Relaxed surfaces of PSn8Al15O32 (P1)

Miller indices refer to the conventional cell with roughly a = 10.0 Å, b = 8.3 Å, c = 9.4 Å, alpha = 90.0°, beta = 90.0°, gamma = 90.0°. A slab's termination, or an adsorbate's site, needn't be the most stable one. Unless it was free, the lattice is the bulk crystal's, which may come from another functional.

A (010) slab (30 Al, 64 O, 2 P and 16 Sn atoms), relaxed in r2SCAN with the first 51 atoms held:
112
Lattice="9.5304 0 0 -0.2386 10.2298 0 0 0 29.507" pbc="T T F"
Al 7.983 0.119 11.425
O 2.656 5.912 11.407
Al 2.976 7.636 11.376
Al 3.116 2.388 11.523
Al 7.896 5.217 11.493
O 4.588 8.049 11.848
O 0.043 0.48 12.071
O -0.062 5.52 12.144
O 4.679 2.183 12.173
Al 6.338 2.596 12.316
Al 6.237 7.814 12.323
Al 1.454 10.134 12.299
O 1.817 3.22 12.418
Al 1.546 4.952 12.361
O 6.718 6.137 12.395
O 1.693 8.393 12.392
O 6.904 0.917 12.513
Sn 5.08 5.066 13.497
Sn 0.23 2.072 13.67
Sn 5.372 0.083 13.931
O 1.865 0.704 13.871
O 6.52 3.453 13.857
Sn 0.358 7.55 13.884
O 6.409 8.569 13.919
O 1.707 5.621 14.09
O 6.753 1.006 15.421
O 1.753 8.539 15.417
Al 1.704 0.063 15.524
Al 6.372 2.747 15.482
O 6.922 6.175 15.456
Al 6.245 7.755 15.519
P 1.571 5.119 15.575
O 1.969 3.65 15.684
O 0.031 0.494 15.779
O 4.757 2.98 15.928
O 0.102 5.323 15.937
O 4.605 8.118 15.953
Al 7.963 0.175 16.382
Al 7.906 5.227 16.446
O 2.455 6.015 16.425
Al 3.001 7.711 16.396
O 2.817 0.952 16.566
Al 3.232 2.7 16.59
O 7.594 3.495 16.551
O 7.383 8.684 16.582
Sn 8.951 2.721 18.039
Sn 8.775 7.873 18.008
O 2.829 8.39 18.037
Sn 3.985 10.203 18.017
O 7.973 0.85 18.062
O 7.971 5.909 18.096
P 1.429 5.167 7.105
O 6.62 0.945 7.266
O 6.707 6.069 7.258
O 1.702 8.724 7.259
Al 6.198 2.529 7.623
O 1.736 3.652 7.574
Al 1.507 0.056 7.651
O 4.656 3.142 7.681
Al 6.073 7.559 7.691
O 4.495 8.109 7.732
O 9.457 0.624 7.776
O 0.022 5.424 7.865
O 2.43 6 8.087
Al 2.831 7.7 8.07
Al 7.833 0.139 8.157
Al 7.868 5.213 8.167
O 2.767 1.056 8.295
Al 3.081 2.83 8.286
O 7.523 3.468 8.276
O 7.332 8.614 8.32
Sn 8.998 2.628 9.627
Sn 3.937 10.173 9.647
Sn 8.815 7.788 9.721
O 7.837 0.843 9.829
O 7.827 5.936 9.843
O 2.786 8.374 9.778
O 3.227 3.291 10.014
Sn 4.405 5.028 10.328
O 2.699 0.697 11.139
O 7.481 3.494 11.276
O 7.463 8.613 11.296
O 3.1 3.287 18.224
Sn 4.518 4.827 18.648
O 2.932 0.746 19.59
O 7.624 3.561 19.574
O 2.875 5.814 19.621
Al 3.048 7.605 19.647
O 7.5 8.676 19.552
Al 8.039 0.187 19.73
Al 3.153 2.479 19.813
Al 8.017 5.286 19.771
O 4.676 8.009 19.977
O 4.783 3.127 20.119
O 0.116 0.545 20.359
O 0.067 5.644 20.42
Al 6.265 7.866 20.591
O 1.756 8.377 20.617
O 6.849 1.055 20.744
Al 6.434 2.801 20.684
O 6.806 6.143 20.748
Al 1.539 10.131 20.678
O 1.893 3.277 20.761
Al 1.72 5.043 20.767
Sn 0.591 2.061 22.119
Sn 0.53 7.243 22.112
O 6.458 8.624 22.143
O 2.015 0.688 22.207
O 6.658 3.552 22.219
O 1.941 5.865 22.274
Sn 6.396 0.228 22.743
Sn 6.571 5.425 22.821

A (001) slab (30 Al, 64 O, 2 P and 16 Sn atoms), relaxed in r2SCAN with the first 56 atoms held:
112
Lattice="8.277 0 0 -0.0231 10.2325 0 0 0 32.2027" pbc="T T F"
Al 6.682 2.6 11.897
Al 1.601 2.666 11.891
Al 1.553 7.676 11.901
Al 6.663 7.819 11.876
O 0.003 1.853 12.08
O 8.207 6.97 12.072
O 1.488 9.425 12.242
O 6.752 4.288 12.337
O 6.858 9.511 12.402
O 1.537 4.262 12.532
O 2.67 1.767 13.047
O 5.639 1.818 13.125
O 2.627 6.959 13.137
O 5.617 6.969 13.078
Al 2.476 0.054 13.429
O 4.133 9.615 13.448
Al 5.795 0.099 13.466
Al 2.527 5.235 13.489
Al 5.851 5.233 13.497
O 4.179 4.558 13.564
Sn 4.099 2.613 14.414
Sn 4.119 7.768 14.47
O 1.856 10.004 15.036
O 6.509 4.969 15.074
O 6.425 10.009 15.061
O 2.025 5.177 15.219
Sn 8.028 8.426 15.28
Sn 8.255 2.952 15.535
Al 1.628 0.24 16.7
Al 6.68 0.391 16.697
P 1.668 5.415 16.685
Al 6.73 5.574 16.668
O 0.185 4.913 16.837
O 1.518 2 16.947
O 6.77 2.138 16.894
O 6.785 7.312 16.897
O 8.231 9.832 16.882
O 1.775 6.893 17.048
O 2.523 4.542 17.586
O 5.505 9.861 17.73
O 5.782 4.639 17.803
O 2.653 9.612 17.83
O 4.142 2.179 18.009
Al 2.5 2.859 18.172
Al 5.757 2.922 18.163
Al 5.892 8.173 18.18
O 4.355 7.312 18.296
Al 2.683 7.874 18.285
Sn 4.131 0.394 19.207
Sn 4.824 5.602 19.63
O 6.547 8.415 19.736
O 2.064 2.489 19.786
O 6.236 2.548 19.783
O 2.027 7.628 19.818
Sn 7.879 5.545 20.198
Sn 0.048 0.302 20.373
O 8.172 9.454 6.934
P 1.7 4.948 7.01
Al 6.725 10.209 7.342
O 6.604 1.629 7.429
O 0.256 4.383 7.425
O 1.658 1.546 7.459
O 1.621 6.441 7.524
Al 1.338 10.146 7.45
O 6.692 6.739 7.559
Al 7.077 5.152 7.904
O 5.454 9.327 8.124
O 2.618 4.234 8.302
O 2.495 9.169 8.296
O 5.714 4.179 8.418
Al 2.454 2.476 8.642
Al 5.705 7.628 8.617
O 4.108 1.797 8.7
Al 5.772 2.43 8.68
O 4.101 6.85 8.685
Al 2.432 7.437 8.68
Sn 4.055 10.149 9.621
Sn 4.151 5.039 9.724
O 6.321 2.067 10.301
O 1.913 2.202 10.271
O 1.876 7.158 10.296
O 6.192 7.689 10.265
Sn 0.006 0.189 10.836
Sn 8.233 5.275 10.778
Al 6.657 2.821 21.448
Al 1.604 2.929 21.394
Al 1.566 7.93 21.431
Al 6.669 8.141 21.444
O 8.196 7.228 21.549
O 0.01 2.135 21.58
O 1.55 4.656 21.604
O 6.684 4.569 21.72
O 1.564 9.699 21.664
O 6.809 9.84 21.879
O 5.566 7.217 22.503
O 2.635 2.089 22.604
O 5.618 2.102 22.689
O 2.579 7.186 22.68
Al 2.391 5.423 22.933
Al 2.423 0.348 22.971
Al 5.833 5.495 22.986
Al 5.85 0.389 23.119
O 4.134 4.836 23.065
O 4.116 9.932 23.106
Sn 4.056 2.928 24.018
Sn 4.099 7.996 23.992
O 1.55 0.025 24.414
O 1.622 4.953 24.405
O 6.722 5.25 24.428
O 6.62 0.082 24.622
Sn 8.248 4.351 25.335
Sn -0.012 9.888 25.622
